Relaxed structures: bilayer CoNiSe4

The layers stand free in vacuum.

One layer alone (CoNiSe4), relaxed in r2SCAN+rVV10:
6
Lattice="3.4444 0 0 0 6.0011 0 0 0 22.68" pbc="T T F"
Se 0 2.092 12.638
Se 1.722 5.125 12.616
Co 0 0.111 13.921
Ni 1.722 3.113 13.923
Se 1.722 1.098 15.229
Se 0 4.133 15.207
